Relaxed structures: Fm-3m SrSe(100) on P42/mnm SnO2(100)

3 cells of SrSe(100) on 4 of SnO2(100), with [001] along [001]; the film is strained by +2.5% and +1.4% in the plane and −0.4% along its normal. The learned potential PET-MAD placed the film on the substrate, for up to three pairs of terminations. DFT then relaxed up to 6 Å on each side of the interface, with the rest of the substrate held and the rest of the film rigid, and the same atoms of each slab alone.

The interface (64 O, 18 Se, 32 Sn and 18 Sr atoms), relaxed in r2SCAN+rVV10:
132
Lattice="-6.4097 0 0 -3.2048 -9.5039 0 0 0 50.4" pbc="T T F"
O -6.411 -7.779 6.718
O -3.206 -7.779 6.718
O -6.411 -3.027 6.718
O -3.206 -3.027 6.718
Sn -8.013 -7.183 7.752
Sn -4.808 -7.183 7.752
Sn -4.808 -2.431 7.752
Sn -1.603 -2.431 7.752
O -6.41 -6.079 8.611
O -3.205 -6.079 8.611
O -6.41 -1.327 8.611
O -3.205 -1.327 8.611
O -8.013 -8.531 9.269
O -4.809 -8.531 9.269
O -4.809 -3.779 9.269
O -1.604 -3.779 9.269
Sn -6.411 -9.499 10.154
Sn -3.206 -9.499 10.154
Sn -6.411 -4.747 10.154
Sn -3.206 -4.747 10.154
O -8.013 -5.681 11.062
O -4.809 -5.681 11.062
O -4.809 -0.93 11.062
O -1.604 -0.93 11.062
O -6.41 -8.053 11.613
O -3.205 -8.053 11.613
O -6.41 -3.301 11.613
O -3.205 -3.301 11.613
Sn -8.012 -7.128 12.526
Sn -4.807 -7.128 12.526
Sn -4.807 -2.376 12.526
Sn -1.602 -2.376 12.526
O -6.41 -6.204 13.45
O -3.205 -6.204 13.45
O -6.41 -1.452 13.45
O -3.205 -1.452 13.45
O -8.012 -8.58 13.978
O -4.807 -8.58 13.978
O -4.807 -3.828 13.978
O -1.602 -3.828 13.978
Sn -6.41 -4.752 14.902
Sn -3.205 -4.752 14.902
Sn -3.205 0 14.902
Sn 0 0 14.902
O -8.012 -5.676 15.826
O -4.807 -5.676 15.826
O -4.807 -0.923 15.826
O -1.602 -0.923 15.826
O -6.41 -8.052 16.355
O -3.205 -8.052 16.355
O -6.41 -3.3 16.355
O -3.205 -3.3 16.355
Sn -8.012 -7.128 17.278
Sn -4.807 -7.128 17.278
Sn -4.807 -2.376 17.278
Sn -1.602 -2.376 17.278
O -6.41 -6.204 18.201
O -3.205 -6.204 18.201
O -6.41 -1.452 18.201
O -3.205 -1.452 18.201
O -8.012 -8.58 18.73
O -4.807 -8.58 18.73
O -4.807 -3.828 18.73
O -1.602 -3.828 18.73
Sn -6.41 -4.752 19.654
Sn -3.205 -4.752 19.654
Sn -3.205 0 19.654
Sn 0 0 19.654
O -8.012 -5.686 20.585
O -4.807 -5.668 20.616
O -4.807 -0.916 20.552
O -1.602 -0.923 20.565
O -6.403 -3.301 21.092
O -3.212 -3.301 21.092
O -6.393 -8.068 21.161
O -3.221 -8.067 21.16
Sn -4.807 -2.378 21.98
Sn -1.602 -2.368 22.004
Sn -8.012 -7.134 22.05
Sn -4.807 -7.115 22.092
O -6.382 -1.41 22.874
O -3.232 -1.41 22.874
O -6.43 -6.178 23.009
O -3.184 -6.177 23.009
O -1.602 -3.811 23.401
O -8.012 -8.515 23.575
O -4.807 -3.659 23.611
O -4.807 -8.442 23.689
Sn -6.402 -4.728 24.438
Sn -3.211 -4.726 24.437
Sn -6.422 -0.116 24.423
Sn -3.192 -0.116 24.421
O -1.603 -1.09 25.175
O -4.806 -5.541 25.41
O -4.806 -0.584 25.563
O -8.012 -4.848 25.679
Sr -4.797 -6.356 27.911
Se -4.798 -3.229 27.906
Sr -1.594 -3.239 27.855
Se -4.798 -9.471 28.017
Sr -4.798 -0.104 28.047
Se -7.999 -6.512 28.08
Se -1.593 -3.213 31.033
Sr -8.002 -6.386 31.106
Se -4.797 -6.378 31.089
Sr -4.797 -3.236 31.058
Se -4.797 -0.074 31.128
Sr -1.592 -0.042 31.096
Se -8.002 -6.389 34.19
Sr -4.797 -6.389 34.19
Se -4.797 -3.221 34.19
Sr -1.592 -3.221 34.19
Sr -4.797 -0.053 34.19
Se -1.592 -0.053 34.19
Sr -8.002 -6.389 37.304
Se -4.797 -6.389 37.304
Sr -4.797 -3.221 37.304
Se -1.592 -3.221 37.304
Se -4.797 -0.053 37.304
Sr -1.592 -0.053 37.304
Se -8.002 -6.386 40.399
Sr -4.789 -6.383 40.424
Se -4.797 -3.218 40.399
Sr -1.584 -3.216 40.424
Sr -4.789 -0.048 40.424
Se -1.592 -0.05 40.399
Sr -8.001 -6.385 43.44
Sr -4.796 -3.217 43.44
Sr -1.591 -0.049 43.44
Se -4.797 -6.385 43.522
Se -1.592 -3.217 43.522
Se -4.797 -0.049 43.522

The strained slab of Fm-3m SrSe(100) alone (18 Se and 18 Sr atoms), relaxed in r2SCAN+rVV10:
36
Lattice="-6.4097 0 0 -3.2048 -9.5039 0 0 0 28.8" pbc="T T F"
Se -8.001 -6.385 6.626
Se -4.797 -3.217 6.626
Se -1.592 -0.049 6.626
Sr -4.796 -6.386 6.708
Sr -1.591 -3.218 6.708
Sr -4.796 -0.05 6.708
Sr -8 -6.387 9.723
Se -4.797 -6.386 9.748
Sr -4.795 -3.219 9.723
Se -1.592 -3.218 9.748
Se -4.797 -0.05 9.748
Sr -1.591 -0.051 9.723
Se -8.002 -6.389 12.842
Sr -4.797 -6.389 12.842
Se -4.797 -3.221 12.842
Sr -1.592 -3.221 12.842
Sr -4.797 -0.053 12.842
Se -1.592 -0.053 12.842
Sr -8.002 -6.389 15.956
Se -4.797 -6.389 15.956
Sr -4.797 -3.221 15.956
Se -1.592 -3.221 15.956
Se -4.797 -0.053 15.956
Sr -1.592 -0.053 15.956
Se -8.002 -6.386 19.051
Sr -4.789 -6.384 19.076
Se -4.797 -3.218 19.051
Sr -1.585 -3.216 19.076
Sr -4.789 -0.048 19.076
Se -1.592 -0.05 19.051
Sr -8.001 -6.386 22.092
Sr -4.796 -3.217 22.092
Sr -1.591 -0.049 22.092
Se -4.797 -6.385 22.174
Se -1.592 -3.217 22.174
Se -4.797 -0.049 22.174
